Relaxed structures from a DFT study of these cases:
- trimethylgallium adsorbed on a full inhibitor layer of butanethiol (bound by BuSH → C4H9S* + ½ H2; 5.9 per nm²) on bare Mo(110)
- the reaction GaMe3 → GaMe2* + Me* (GaMe3 = trimethylgallium) at a full inhibitor layer of butanethiol (bound by BuSH → C4H9S* + ½ H2; 5.9 per nm²) on bare Mo(110)
- the reaction GaMe3 → C3H8Ga* + H* (by C-H scission; GaMe3 = trimethylgallium) at a full inhibitor layer of butanethiol (bound by BuSH → C4H9S* + ½ H2; 5.9 per nm²) on bare Mo(110)
- the reaction [C4H9S]* + GaMe3 → Me* + [C4H9S]GaMe2 (GaMe3 = trimethylgallium) at a full inhibitor layer of butanethiol (bound by BuSH → C4H9S* + ½ H2; 5.9 per nm²) on bare Mo(110)
- trimethylgallium adsorbed on a full inhibitor layer of butanethiol (bound by BuSH → C4H9S* + ½ H2; 5.9 per nm²), less one molecule per cell, on bare Mo(110)
- the reaction GaMe3 → GaMe2* + Me* (GaMe3 = trimethylgallium) at a full inhibitor layer of butanethiol (bound by BuSH → C4H9S* + ½ H2; 5.9 per nm²), less one molecule per cell, on bare Mo(110)
- the reaction GaMe3 → C3H8Ga* + H* (by C-H scission; GaMe3 = trimethylgallium) at a full inhibitor layer of butanethiol (bound by BuSH → C4H9S* + ½ H2; 5.9 per nm²), less one molecule per cell, on bare Mo(110)
- the reaction [C4H9S]* + GaMe3 → Me* + [C4H9S]GaMe2 (GaMe3 = trimethylgallium) at a full inhibitor layer of butanethiol (bound by BuSH → C4H9S* + ½ H2; 5.9 per nm²), less one molecule per cell, on bare Mo(110)

They can include metastable forms and reference structures, such as a clean host or a free molecule. Learned potentials proposed many of the starting structures, and made any amorphous part.

A slab (C32H72Mo88S8), relaxed in r2SCAN+rVV10 with the first 44 atoms held:
200
Lattice="12.9631 0 0 -6.1003 11.8623 0 0 0 27.5" pbc="T T F"
Mo 6.482 0 6
Mo 9.15 0.539 6
Mo 11.819 1.078 6
Mo 1.525 1.618 6
Mo 4.194 2.157 6
Mo 6.863 2.696 6
Mo 9.532 3.235 6
Mo -0.762 3.774 6
Mo 1.906 4.314 6
Mo 4.575 4.853 6
Mo 7.244 5.392 6
Mo -3.05 5.931 6
Mo -0.381 6.47 6
Mo 2.288 7.01 6
Mo 4.957 7.549 6
Mo 7.625 8.088 6
Mo -2.669 8.627 6
Mo 0 9.166 6
Mo 2.669 9.706 6
Mo 5.338 10.245 6
Mo -4.957 10.784 6
Mo -2.288 11.323 6
Mo 0 0 8.223
Mo 2.669 0.539 8.223
Mo 5.338 1.078 8.223
Mo 8.007 1.618 8.223
Mo 10.676 2.157 8.223
Mo 0.381 2.696 8.223
Mo 3.05 3.235 8.223
Mo 5.719 3.774 8.223
Mo 8.388 4.314 8.223
Mo -1.906 4.853 8.223
Mo 0.763 5.392 8.223
Mo 3.431 5.931 8.223
Mo 6.1 6.47 8.223
Mo 8.769 7.01 8.223
Mo -1.525 7.549 8.223
Mo 1.144 8.088 8.223
Mo 3.813 8.627 8.223
Mo 6.482 9.166 8.223
Mo -3.813 9.706 8.223
Mo -1.144 10.245 8.223
Mo 1.525 10.784 8.223
Mo 4.194 11.323 8.223
Mo 11.804 1.094 10.422
Mo 6.847 2.711 10.439
Mo -0.763 3.76 10.443
Mo 1.898 4.336 10.442
Mo 7.266 5.374 10.413
Mo -2.654 8.61 10.438
Mo 0.002 9.167 10.433
Mo 2.656 9.722 10.444
Mo 5.354 10.231 10.446
Mo -4.967 10.773 10.447
Mo -2.313 11.347 10.407
Mo 6.506 0.01 10.478
Mo 9.14 0.521 10.464
Mo 1.541 1.623 10.458
Mo 4.189 2.159 10.468
Mo 9.531 3.224 10.497
Mo 4.55 4.868 10.459
Mo -3.034 5.941 10.475
Mo -0.393 6.452 10.489
Mo 2.299 7.011 10.453
Mo 4.97 7.56 10.454
Mo 7.619 8.086 10.46
Mo -1.176 10.242 12.53
Mo 12.932 0.007 12.561
Mo 5.297 1.066 12.591
Mo 10.69 2.179 12.613
Mo 0.402 2.724 12.599
Mo 5.732 3.805 12.615
Mo 8.375 4.323 12.599
Mo 0.822 5.399 12.591
Mo 6.128 6.47 12.578
Mo 8.762 6.986 12.616
Mo 1.181 8.034 12.584
Mo 3.82 8.639 12.564
Mo -3.795 9.708 12.562
Mo 4.194 11.335 12.599
Mo 2.634 0.511 12.677
Mo 3.066 3.26 12.67
Mo 3.429 5.898 12.651
Mo -1.474 7.59 12.726
Mo 1.456 10.724 12.746
Mo 8 1.626 12.783
Mo -1.912 4.861 12.758
Mo 6.496 9.177 12.769
S 8.833 0.063 14.423
S 3.812 1.747 14.427
S 5.155 7.714 14.364
S -0.035 9.314 14.404
S -5.142 10.65 14.367
S -0.989 3.166 14.53
S 7.193 3.266 14.483
S -2.658 6.415 14.49
H 11.42 1.041 15.518
C 11.409 2.058 15.924
H 8.99 3.875 15.93
H -0.789 6.817 15.909
H -1.779 9.922 15.894
H -0.489 11.122 15.887
C 7.91 4.002 16.024
H 7.695 5.074 15.961
C -0.699 10.055 16.001
H 3.054 0.2 16.095
C 3.126 1.291 16.084
H 2.119 1.716 16.082
H 10.373 2.342 16.122
C -1.853 6.742 16.138
H 4.352 5.604 16.167
C 5.366 7.503 16.191
H 6.391 10.345 16.248
C 7.462 10.552 16.193
C 8.576 0.01 16.251
H 6.399 7.166 16.318
H 8.194 8.544 16.336
H 1.396 11.834 16.408
H -2.233 7.713 16.46
H 2.838 9.766 16.473
H 8.948 0.961 16.637
H 5.254 8.491 16.644
H -5.315 11.549 16.601
H -1.903 4.691 16.672
H 3.369 6.941 16.735
H 4.262 10.768 16.658
C 4.379 6.515 16.778
H -3.615 9.767 16.824
C -4.675 9.491 16.881
C 3.195 10.711 16.902
H 0.318 1.869 16.96
H 4.142 2.877 17.109
C -2.168 5.648 17.132
H 4.941 1.319 17.227
C 3.958 1.804 17.238
C -0.707 2.187 17.173
H 7.376 2.275 17.185
C 7.368 3.364 17.291
H 9.717 5.629 17.298
C -0.181 9.485 17.301
H 0.912 9.481 17.309
H 6.318 3.642 17.428
H -0.488 8.444 17.397
H -0.643 3.234 17.476
H 0.442 4.923 17.823
H 11.646 0.313 18.04
H 0.469 6.67 17.963
H 5.637 5.531 18.221
C 4.747 6.17 18.223
C 11.683 1.37 18.327
H 9.243 3.536 18.319
C 7.892 9.306 18.342
H 3.252 4.607 18.433
C 0.065 5.761 18.414
H 6.831 9.04 18.393
H -1.799 10.378 18.405
C 3 10.731 18.417
H 10.643 1.68 18.491
C 8.187 3.749 18.521
C -1.458 5.775 18.48
H 8.586 7.267 18.538
C -0.712 10.266 18.503
H -0.307 11.284 18.482
H 2.915 0.51 18.606
C 3.256 1.553 18.569
H 2.35 2.169 18.607
H 1.931 10.789 18.641
H 8.125 4.832 18.683
H 3.162 8.593 18.717
H 5.034 7.082 18.756
H 3.439 11.646 18.824
H 4.681 9.465 18.923
H -4.969 10.262 18.871
C 3.604 5.494 18.966
H -1.791 6.688 18.985
C 8.721 8.234 19.031
H -3.178 8.478 18.987
H -1.8 4.946 19.113
H 2.755 6.175 19.053
C 3.604 9.516 19.102
H 0.491 5.677 19.417
H 0.521 1.139 19.511
C -0.495 1.524 19.622
H 7.793 1.934 19.636
H 5.019 1.212 19.784
C 4.131 1.849 19.777
H 4.471 2.886 19.76
C 7.753 3.018 19.783
C -0.387 9.594 19.831
H -0.42 2.577 19.911
H -0.835 8.599 19.882
H 3.896 5.191 19.974
H 0.691 9.47 19.96
H 6.728 3.274 20.057
H 8.45 8.116 20.082
H 3.448 9.539 20.182
H 11.994 0.982 20.443
H 8.398 3.266 20.628
H 3.594 1.688 20.715
H -0.763 10.174 20.677

A slab (C35GaH81Mo88S8), relaxed in r2SCAN+rVV10 with the first 44 atoms held:
213
Lattice="12.9631 0 0 -6.1003 11.8623 0 0 0 30" pbc="T T F"
Mo 6.482 0 6
Mo 9.15 0.539 6
Mo 11.819 1.078 6
Mo 1.525 1.618 6
Mo 4.194 2.157 6
Mo 6.863 2.696 6
Mo 9.532 3.235 6
Mo -0.762 3.774 6
Mo 1.906 4.314 6
Mo 4.575 4.853 6
Mo 7.244 5.392 6
Mo -3.05 5.931 6
Mo -0.381 6.47 6
Mo 2.288 7.01 6
Mo 4.957 7.549 6
Mo 7.625 8.088 6
Mo -2.669 8.627 6
Mo 0 9.166 6
Mo 2.669 9.706 6
Mo 5.338 10.245 6
Mo -4.957 10.784 6
Mo -2.288 11.323 6
Mo 0 0 8.223
Mo 2.669 0.539 8.223
Mo 5.338 1.078 8.223
Mo 8.007 1.618 8.223
Mo 10.676 2.157 8.223
Mo 0.381 2.696 8.223
Mo 3.05 3.235 8.223
Mo 5.719 3.774 8.223
Mo 8.388 4.314 8.223
Mo -1.906 4.853 8.223
Mo 0.763 5.392 8.223
Mo 3.431 5.931 8.223
Mo 6.1 6.47 8.223
Mo 8.769 7.01 8.223
Mo -1.525 7.549 8.223
Mo 1.144 8.088 8.223
Mo 3.813 8.627 8.223
Mo 6.482 9.166 8.223
Mo -3.813 9.706 8.223
Mo -1.144 10.245 8.223
Mo 1.525 10.784 8.223
Mo 4.194 11.323 8.223
Mo 11.797 1.099 10.406
Mo 1.882 4.317 10.427
Mo 7.237 5.372 10.433
Mo -3.05 5.939 10.445
Mo 7.61 8.088 10.434
Mo -2.659 8.62 10.433
Mo 0.006 9.174 10.445
Mo 5.359 10.235 10.446
Mo -4.953 10.791 10.434
Mo -2.305 11.337 10.417
Mo 9.14 0.518 10.46
Mo 1.558 1.616 10.456
Mo 4.197 2.134 10.455
Mo 6.849 2.692 10.453
Mo 9.518 3.231 10.488
Mo -0.771 3.784 10.466
Mo 4.543 4.847 10.462
Mo -0.422 6.474 10.456
Mo 2.273 7.013 10.472
Mo 4.977 7.567 10.474
Mo 2.689 9.711 10.459
Mo 0.413 11.846 10.478
Mo -3.751 9.679 12.526
Mo 12.943 0.012 12.553
Mo 5.268 1.044 12.572
Mo 10.658 2.133 12.638
Mo 0.33 2.678 12.581
Mo 8.393 4.345 12.59
Mo 3.429 5.91 12.583
Mo 6.099 6.543 12.641
Mo 8.758 6.976 12.59
Mo 1.198 8.05 12.58
Mo 3.833 8.609 12.616
Mo -1.124 10.198 12.573
Mo 4.225 11.326 12.591
Mo 3.001 3.223 12.717
Mo 5.741 3.777 12.667
Mo -1.902 4.843 12.706
Mo 0.826 5.395 12.686
Mo -1.514 7.533 12.668
Mo 6.572 9.227 12.743
Mo 2.618 0.482 12.766
Mo 7.992 1.604 12.76
Mo 1.477 10.751 12.769
H 5.061 5.288 13.645
C 2.293 4.792 14.189
S -4.939 10.802 14.348
S 3.873 1.782 14.44
S 8.967 0.061 14.477
S -1.07 3.169 14.466
S 7.297 3.262 14.458
S -2.853 6.506 14.518
S 5.465 7.995 14.485
S -0.017 9.661 14.623
H 3.105 5.357 14.715
H 1.867 4.138 14.948
Ga 1.083 6.737 15.032
H 3.036 8.418 15.728
H -1.741 10.903 15.737
H -0.201 11.753 15.801
H -3.153 8.448 15.891
H 11.868 1.337 15.985
H 8.909 4.141 16.002
H 7.282 7.636 15.972
C -0.68 10.787 15.972
H 0.962 0.465 16.13
C 7.84 3.935 16.089
H -0.905 5.394 16.087
C -2.617 7.513 16.073
C 6.205 7.53 16.13
H -1.55 7.727 16.13
H 2.192 10.296 16.069
C -5.302 11.249 16.117
C -0.891 2.396 16.155
H 7.317 4.888 16.187
H 5.974 6.463 16.198
C 2.455 7.626 16.191
H 6.587 11.073 16.211
C 2.482 11.337 16.196
C 3.755 1.857 16.302
H 0.171 2.524 16.378
H 4.414 3.902 16.393
C 0.041 5.787 16.443
H 7.711 0.05 16.507
H 3.143 6.845 16.538
H 2.898 1.243 16.59
H 2.69 3.7 16.619
H 4.659 1.359 16.653
H 0.665 4.948 16.767
C 3.659 3.26 16.866
H 4.491 10.956 16.858
H 8.107 2.066 17.098
H 10.166 2.669 17.07
H 1.918 8.01 17.064
H -3.451 10.666 17.067
H 6.469 2.684 17.17
C 7.522 2.983 17.224
H -1.727 4.051 17.235
C -4.531 10.573 17.229
C 3.593 11.475 17.211
H 9.96 0.664 17.343
C 11.201 2.962 17.254
H -2.709 5.739 17.263
H -0.118 6.43 17.313
H 8.768 6.654 17.265
C -3.105 6.756 17.295
H -4.754 9.502 17.255
H 4.626 8.16 17.441
C 5.714 8.233 17.381
H 5.959 9.299 17.354
C -0.455 10.233 17.366
H -1.103 9.367 17.515
H 0.57 9.861 17.462
H 6.042 0.253 18.34
H 0.804 2.968 18.427
C 3.829 3.285 18.383
H 3.018 9.799 18.427
H -1.739 11.633 18.398
H 1.469 0.425 18.521
H 4.293 5.399 18.482
H 6.263 6.491 18.504
C 3.128 10.883 18.544
C -0.716 11.247 18.478
H 11.782 1.398 18.624
C 11.653 2.484 18.638
H 4.829 2.924 18.646
C 7.82 3.594 18.59
H 8.834 4.008 18.584
C -2.675 7.398 18.61
H -1.586 7.508 18.611
C 6.344 7.579 18.612
H 7.417 7.793 18.628
C -4.926 11.231 18.554
H 6.943 11.234 18.622
H 2.593 5.03 18.747
H -3.083 8.411 18.679
H 3.123 2.583 18.843
H 7.15 4.445 18.758
H 2.126 11.268 18.762
C 3.61 4.683 18.948
C -0.024 3.146 19.118
H -0.147 4.229 19.199
H 10.854 2.688 19.361
H 5.073 10.917 19.502
H 8.351 1.739 19.57
C 7.682 2.589 19.724
C 4.041 11.196 19.719
H 6.664 2.194 19.787
H -2.623 5.593 19.804
C -3.093 6.58 19.826
C -4.347 10.578 19.8
H -3.256 10.58 19.78
H 8.788 6.427 19.853
H 4.638 7.813 19.927
C 5.716 7.996 19.933
H -4.675 9.541 19.895
C -0.496 10.649 19.862
H 10.135 0.4 19.954
H 3.774 4.716 20.027
H -1.149 9.787 20.022
H 0.533 10.299 19.978
H 0.277 2.761 20.095
H 5.87 9.057 20.131
H 3.733 10.654 20.615
H 7.925 3.037 20.69
H -4.663 11.109 20.7
H -0.696 11.374 20.654
H -2.799 7.069 20.757
H 6.147 7.439 20.768

A slab (C35GaH81Mo88S8), relaxed in r2SCAN+rVV10 with the first 44 atoms held:
213
Lattice="12.9631 0 0 -6.1003 11.8623 0 0 0 30" pbc="T T F"
Mo 6.482 0 6
Mo 9.15 0.539 6
Mo 11.819 1.078 6
Mo 1.525 1.618 6
Mo 4.194 2.157 6
Mo 6.863 2.696 6
Mo 9.532 3.235 6
Mo -0.762 3.774 6
Mo 1.906 4.314 6
Mo 4.575 4.853 6
Mo 7.244 5.392 6
Mo -3.05 5.931 6
Mo -0.381 6.47 6
Mo 2.288 7.01 6
Mo 4.957 7.549 6
Mo 7.625 8.088 6
Mo -2.669 8.627 6
Mo 0 9.166 6
Mo 2.669 9.706 6
Mo 5.338 10.245 6
Mo -4.957 10.784 6
Mo -2.288 11.323 6
Mo 0 0 8.223
Mo 2.669 0.539 8.223
Mo 5.338 1.078 8.223
Mo 8.007 1.618 8.223
Mo 10.676 2.157 8.223
Mo 0.381 2.696 8.223
Mo 3.05 3.235 8.223
Mo 5.719 3.774 8.223
Mo 8.388 4.314 8.223
Mo -1.906 4.853 8.223
Mo 0.763 5.392 8.223
Mo 3.431 5.931 8.223
Mo 6.1 6.47 8.223
Mo 8.769 7.01 8.223
Mo -1.525 7.549 8.223
Mo 1.144 8.088 8.223
Mo 3.813 8.627 8.223
Mo 6.482 9.166 8.223
Mo -3.813 9.706 8.223
Mo -1.144 10.245 8.223
Mo 1.525 10.784 8.223
Mo 4.194 11.323 8.223
Mo 11.791 1.098 10.401
Mo 1.884 4.318 10.422
Mo 7.634 8.102 10.409
Mo -2.661 8.612 10.44
Mo 0.005 9.167 10.444
Mo -4.954 10.784 10.441
Mo -2.314 11.339 10.409
Mo 9.135 0.515 10.465
Mo 1.544 1.623 10.47
Mo 4.197 2.139 10.451
Mo 6.852 2.698 10.463
Mo 9.518 3.239 10.486
Mo -0.76 3.786 10.469
Mo 4.538 4.837 10.459
Mo 7.224 5.398 10.463
Mo -3.039 5.945 10.451
Mo -0.423 6.476 10.463
Mo 2.272 7.013 10.468
Mo 4.981 7.565 10.474
Mo 2.68 9.705 10.464
Mo 5.352 10.231 10.453
Mo 0.415 11.848 10.467
Mo 12.928 0.003 12.548
Mo 5.274 1.044 12.549
Mo -3.798 9.685 12.539
Mo -1.152 10.209 12.541
Mo 10.686 2.152 12.584
Mo 0.345 2.671 12.612
Mo 8.406 4.333 12.599
Mo 3.489 5.948 12.616
Mo 6.161 6.506 12.554
Mo 8.753 6.983 12.604
Mo 1.215 8.041 12.592
Mo 4.217 11.352 12.601
Mo 2.975 3.246 12.702
Mo 5.748 3.756 12.699
Mo -1.902 4.84 12.75
Mo 0.826 5.369 12.658
Mo -1.497 7.547 12.7
Mo 3.867 8.572 12.667
Mo 6.485 9.187 12.736
Mo 1.462 10.726 12.748
Mo 2.627 0.51 12.768
Mo 8.002 1.604 12.769
H 5.067 5.345 13.652
C 2.279 4.81 14.163
S -4.848 10.966 14.349
S 3.927 1.824 14.401
S -1.105 3.215 14.516
S 7.325 3.287 14.489
H 3.114 5.505 14.545
S -2.85 6.527 14.529
S 2.78 11.83 14.477
S -0.048 9.565 14.55
S 5.174 8.962 14.774
H 2.06 4.23 15.057
Ga 0.92 6.556 15.053
H 9.906 2.25 15.512
H 4.943 6.676 15.574
H 6.632 7.218 15.584
H 11.326 1.232 15.743
H 2.924 8.188 15.722
H -1.778 10.75 15.708
H -0.253 11.631 15.737
C 10.946 2.251 15.838
C 5.604 7.504 15.838
H -2.972 8.552 15.792
C -0.711 10.659 15.93
H 2.149 10.171 16.04
C 7.797 3.984 16.143
H 8.848 4.274 16.075
C -2.598 7.562 16.06
H 6.592 11.217 16.131
C -5.281 11.319 16.119
H 7.193 4.888 16.244
H -1.115 5.348 16.25
C 2.25 7.493 16.213
H -1.522 7.615 16.207
C 2.447 11.206 16.199
H 1.082 0.505 16.278
C 3.904 1.808 16.259
H 3.908 3.953 16.422
H 3.29 0.952 16.548
H 4.936 1.592 16.54
C -0.112 5.66 16.517
H 1.585 11.781 16.537
H 2.342 3.204 16.698
H 2.836 6.711 16.712
H 0.467 4.771 16.784
H 8.095 9.341 16.762
C 3.414 3.094 16.892
H 4.432 10.716 16.857
H 1.673 8.01 16.985
H 8.161 2.097 17.088
H 8.579 7.053 17.142
C -4.646 10.358 17.101
H -3.555 10.459 17.086
H 6.502 2.644 17.207
C 11.078 2.795 17.249
H -1.958 3.886 17.247
C 3.568 11.288 17.212
C 7.541 2.985 17.255
H 9.882 5.892 17.316
C -3.298 6.965 17.265
C 5.458 7.865 17.305
C -0.458 10.146 17.333
H 9.992 0.459 17.354
H 0.256 2.668 17.428
H -0.136 6.314 17.394
H 0.574 9.804 17.437
H 4.442 8.233 17.481
H -1.086 9.273 17.52
H 6.137 8.686 17.559
H 10.213 2.442 17.824
H 5.136 5.82 17.88
H -0.612 1.272 18.042
C -0.633 2.367 17.994
H 6.776 6.374 18.117
C 5.729 6.677 18.22
H -1.74 11.617 18.249
H 6.053 0.185 18.254
C 3.65 3.128 18.403
H 2.76 9.7 18.426
C -0.737 11.205 18.396
H -3.045 8.682 18.548
C -5.177 10.561 18.524
H 6.707 10.731 18.465
H 4.726 3.202 18.601
C 7.818 3.55 18.647
H 3.209 5.243 18.63
C -2.865 7.603 18.583
C 3.075 10.742 18.553
H 1.565 0.768 18.679
H 8.797 4.04 18.653
H -1.783 7.476 18.695
H 3.325 2.181 18.848
H 2.179 11.299 18.848
H 1.833 4.19 18.912
H 7.086 4.331 18.873
C 2.91 4.286 19.062
H 7.914 9.637 19.099
C -4.519 11.713 19.271
C -0.596 2.954 19.397
H -0.586 4.047 19.356
H 8.54 1.711 19.541
H 4.955 10.163 19.461
H -3.477 11.482 19.504
H 6.807 1.967 19.737
C 7.777 2.473 19.722
C 5.417 6.977 19.679
H 8.305 7.109 19.706
C 4.115 10.83 19.661
C -3.574 7.002 19.789
H 4.363 7.238 19.803
C -0.608 10.662 19.813
H 4.509 11.847 19.754
H 9.608 5.935 19.879
H 0.283 2.629 19.956
H 11.48 2.652 19.963
H 6.008 7.822 20.041
H -1.335 9.865 19.991
H 0.386 10.241 19.982
H 3.1 4.328 20.136
H 1.068 0.058 20.212
H 5.628 6.121 20.325
H 3.692 10.545 20.627
H -0.776 11.44 20.56
H 7.951 2.89 20.716
H -3.261 7.485 20.718

A slab (C29H66Mo88S7), relaxed in r2SCAN+rVV10 with the first 44 atoms held:
190
Lattice="12.9631 0 0 -6.1003 11.8623 0 0 0 30" pbc="T T F"
Mo 6.482 0 6
Mo 9.15 0.539 6
Mo 11.819 1.078 6
Mo 1.525 1.618 6
Mo 4.194 2.157 6
Mo 6.863 2.696 6
Mo 9.532 3.235 6
Mo -0.762 3.774 6
Mo 1.906 4.314 6
Mo 4.575 4.853 6
Mo 7.244 5.392 6
Mo -3.05 5.931 6
Mo -0.381 6.47 6
Mo 2.288 7.01 6
Mo 4.957 7.549 6
Mo 7.625 8.088 6
Mo -2.669 8.627 6
Mo 0 9.166 6
Mo 2.669 9.706 6
Mo 5.338 10.245 6
Mo -4.957 10.784 6
Mo -2.288 11.323 6
Mo 0 0 8.223
Mo 2.669 0.539 8.223
Mo 5.338 1.078 8.223
Mo 8.007 1.618 8.223
Mo 10.676 2.157 8.223
Mo 0.381 2.696 8.223
Mo 3.05 3.235 8.223
Mo 5.719 3.774 8.223
Mo 8.388 4.314 8.223
Mo -1.906 4.853 8.223
Mo 0.763 5.392 8.223
Mo 3.431 5.931 8.223
Mo 6.1 6.47 8.223
Mo 8.769 7.01 8.223
Mo -1.525 7.549 8.223
Mo 1.144 8.088 8.223
Mo 3.813 8.627 8.223
Mo 6.482 9.166 8.223
Mo -3.813 9.706 8.223
Mo -1.144 10.245 8.223
Mo 1.525 10.784 8.223
Mo 4.194 11.323 8.223
Mo 11.785 1.085 10.413
Mo -0.739 3.753 10.418
Mo 1.906 4.332 10.437
Mo 7.268 5.365 10.446
Mo 2.307 7.002 10.437
Mo 7.609 8.102 10.438
Mo -2.646 8.605 10.434
Mo 2.65 9.72 10.434
Mo 5.346 10.235 10.45
Mo -4.963 10.782 10.449
Mo -2.312 11.345 10.432
Mo 0.393 11.856 10.45
Mo 9.124 0.533 10.469
Mo 1.538 1.625 10.488
Mo 4.188 2.155 10.476
Mo 6.85 2.728 10.454
Mo 9.539 3.236 10.477
Mo 4.547 4.86 10.468
Mo -3.04 5.927 10.462
Mo -0.391 6.469 10.472
Mo 4.975 7.556 10.453
Mo -0.004 9.162 10.456
Mo 12.896 0.027 12.584
Mo 5.304 1.075 12.581
Mo 8.031 1.602 12.601
Mo 10.706 2.193 12.6
Mo 0.333 2.662 12.558
Mo -1.86 4.819 12.61
Mo 0.798 5.332 12.593
Mo 3.445 5.914 12.644
Mo 6.092 6.472 12.579
Mo 8.77 7.027 12.559
Mo 1.186 8.07 12.567
Mo 3.803 8.636 12.583
Mo -3.802 9.683 12.561
Mo -1.16 10.251 12.554
Mo 4.188 11.314 12.593
Mo 3.045 3.276 12.735
Mo 5.812 3.783 12.67
Mo 1.476 10.757 12.742
Mo 2.595 0.492 12.762
Mo 8.403 4.329 12.771
Mo -1.494 7.549 12.777
Mo 6.506 9.189 12.78
S -4.987 10.792 14.338
S 8.843 0.216 14.401
S 3.877 1.736 14.403
C 2.343 4.985 14.432
S -2.916 6.062 14.357
S 5.177 7.797 14.371
S -0.054 9.117 14.357
S 7.099 3.531 14.739
H 1.279 5.254 14.689
H 2.485 3.993 14.896
H 2.956 5.69 15.02
H 7.287 5.718 15.766
H -0.875 4.786 15.87
H 5.652 5.064 15.881
C 6.71 4.822 16.008
H 10.706 3.753 16.09
H 2.181 7.727 16.098
C 8.333 0.114 16.174
H 7.288 0.427 16.155
C 3.753 1.918 16.244
C -2.711 5.839 16.195
H -0.163 6.948 16.212
C 5.221 7.781 16.215
C -0.29 9.084 16.209
C -4.915 10.953 16.185
H -1.363 9.244 16.329
H -3.44 9.423 16.354
H -4.252 11.799 16.374
H 2.689 2.005 16.482
H 4.245 2.868 16.476
C -1.789 4.67 16.466
H 4.512 7.007 16.519
H 6.224 7.442 16.48
H 5.579 9.874 16.468
H 2.289 10.921 16.457
H 7.041 11.225 16.507
H 5.466 0.71 16.615
H 9.252 5.686 16.604
H -2.322 6.786 16.571
H 7.89 8.846 16.564
H 3.896 9.426 16.59
H 0.237 9.954 16.608
H -2.132 11.676 16.628
H 9.206 2.004 16.674
C 0.166 7.785 16.84
C -4.403 9.677 16.815
C 4.425 0.758 16.948
C 4.906 9.107 16.862
C 9.15 0.995 17.096
C 1.666 7.673 17.065
H 10.177 0.615 17.157
H 1.679 5.512 17.217
C 6.991 4.293 17.401
H 6.455 3.345 17.534
H 8.057 4.046 17.498
H 0.394 3.391 17.602
H 2.008 8.534 17.653
H -1.036 2.386 17.822
C 2.011 6.379 17.793
H -0.347 7.673 17.805
C -1.427 4.514 17.938
H 3.085 6.271 17.959
C -0.539 3.297 18.165
H -0.916 5.417 18.288
H 7.077 6.225 18.346
C -4.246 9.794 18.327
H 7.538 1.538 18.401
H 5.508 5.458 18.433
C 5.053 8.991 18.378
C 4.377 0.875 18.467
C 8.514 1.047 18.484
H 10.622 4.434 18.536
C 6.583 5.26 18.508
H -2.605 8.391 18.531
H 6.041 8.575 18.606
H -3.643 10.677 18.558
H 8.77 7.66 18.728
H 5.583 11.062 18.743
H 8.306 0.027 18.826
H 3.334 0.951 18.797
H 4.857 1.813 18.772
H 1.522 6.338 18.77
H 4.328 8.26 18.754
H 7.738 9.973 18.783
C -3.605 8.556 18.942
H -1.515 10.616 18.882
H 3.869 10.712 18.927
H 0.007 11.496 18.858
C 4.869 10.315 19.1
H 9.57 2.79 19.209
H -0.287 3.168 19.22
C -1.041 11.561 19.155
C 9.364 1.765 19.519
H 10.325 1.264 19.656
C 6.922 4.738 19.897
H 8.001 4.61 20.013
H -3.51 8.645 20.025
H 6.456 3.765 20.074
H 5.006 10.211 20.179
H -1.077 11.652 20.243
H 8.862 1.805 20.488
H 6.58 5.42 20.678

A molecule (C6GaH15S), relaxed in r2SCAN+rVV10:
23
C6GaH15S
C 0.043 -3.331 -0.881
C -0.848 -2.109 -0.707
C -0.614 -1.362 0.604
C 0.811 -0.871 0.822
S 1.438 0.242 -0.496
H -0.227 -3.888 -1.779
H 1.093 -3.05 -0.978
H -0.044 -4.011 -0.029
H -1.898 -2.412 -0.746
H -0.69 -1.421 -1.542
H -1.296 -0.507 0.662
H -0.867 -2.021 1.444
H 1.51 -1.708 0.843
H 0.896 -0.361 1.781
Ga 0.47 2.157 -0.047
C -0.701 2.313 1.509
H -1.742 2.263 1.182
H -0.558 3.278 1.998
H -0.541 1.52 2.239
C 0.885 3.6 -1.291
H 1.528 3.26 -2.102
H -0.033 4.006 -1.719
H 1.387 4.415 -0.767
